Relaxed crystal structures

AgGaO2 (R-3m), relaxed in r2SCAN+U:
{"group": "R-3m", "cell": {"a": 2.984, "c": 18.626}, "sites": [["Ag", "3a", 0, 0, 0], ["Ga", "3b", 0, 0, 0.5], ["O", "6c", 0, 0, 0.1128]]}
